Relaxed surfaces of Si2N2O (Imm2)

Miller indices refer to the conventional cell with roughly a = 8.9 Å, b = 2.9 Å, c = 4.7 Å. A slab's termination, or an adsorbate's site, needn't be the most stable one. Unless it was free, the lattice is the bulk crystal's, which may come from another functional.

A (501) slab (28 N, 14 O and 28 Si atoms), relaxed in r2SCAN with the first 26 atoms held:
70
Lattice="5.7849 0 0 1.4462 12.5319 0 0 0 25.3028" pbc="T T F"
Si 1.446 5.609 10.516
Si 4.339 5.609 10.516
N 2.892 6.549 10.479
N 5.785 6.549 10.479
N 1.446 8.933 10.805
N 4.339 8.933 10.805
Si 1.446 0.111 11.809
Si 4.339 0.111 11.809
O 1.446 4.677 11.845
O 4.339 4.677 11.845
N 2.892 10.942 12.129
N 5.785 10.942 12.129
Si 1.446 10.003 12.166
Si 4.339 10.003 12.166
N 2.892 0.794 12.455
N 5.785 0.794 12.455
Si 1.446 4.505 13.458
Si 4.339 4.505 13.458
O 1.446 9.071 13.494
O 4.339 9.071 13.494
Si 2.892 1.864 13.815
Si 5.785 1.864 13.815
N 1.446 2.804 13.778
N 4.339 2.804 13.778
N 2.892 5.188 14.104
N 5.785 5.188 14.104
N 4.365 9.777 6.534
N 1.534 10.069 6.763
O 5.805 4.143 6.881
Si 2.993 9.352 7.223
Si 1.722 11.72 7.159
Si 5.679 10.089 7.472
N 3.078 12.468 7.499
N 5.965 11.936 7.79
Si 5.784 3.721 8.348
O 2.86 8.422 8.53
N 2.943 1.969 8.649
O 5.801 8.902 8.62
Si 4.373 0.911 8.745
Si 1.444 1.043 8.732
N 5.754 1.956 8.666
Si 2.919 3.603 8.972
N 1.458 4.355 9.277
N 4.352 4.396 9.263
Si 5.786 8.307 10.128
O 1.456 0.294 10.201
O 4.291 0.262 10.223
Si 2.89 8.252 10.166
O 2.864 0.97 15.135
O 5.815 0.969 15.134
Si 1.409 8.897 15.138
Si 4.374 8.882 15.148
Si 2.871 6.14 15.542
Si 5.806 6.138 15.548
N 1.446 7.143 15.551
N 4.337 7.088 15.611
N 5.781 9.647 15.747
N 2.894 9.6 15.797
O 2.701 4.845 16.669
O 5.973 4.842 16.671
Si 2.894 11.053 16.706
Si 2.977 1.103 16.768
Si 5.701 1.102 16.767
Si 1.446 3.827 16.854
N 1.471 11.842 17.045
N 4.314 11.845 17.048
N 1.447 2.145 17.088
Si 5.784 10.778 17.249
N 4.34 1.775 17.363
O 5.782 9.903 18.501
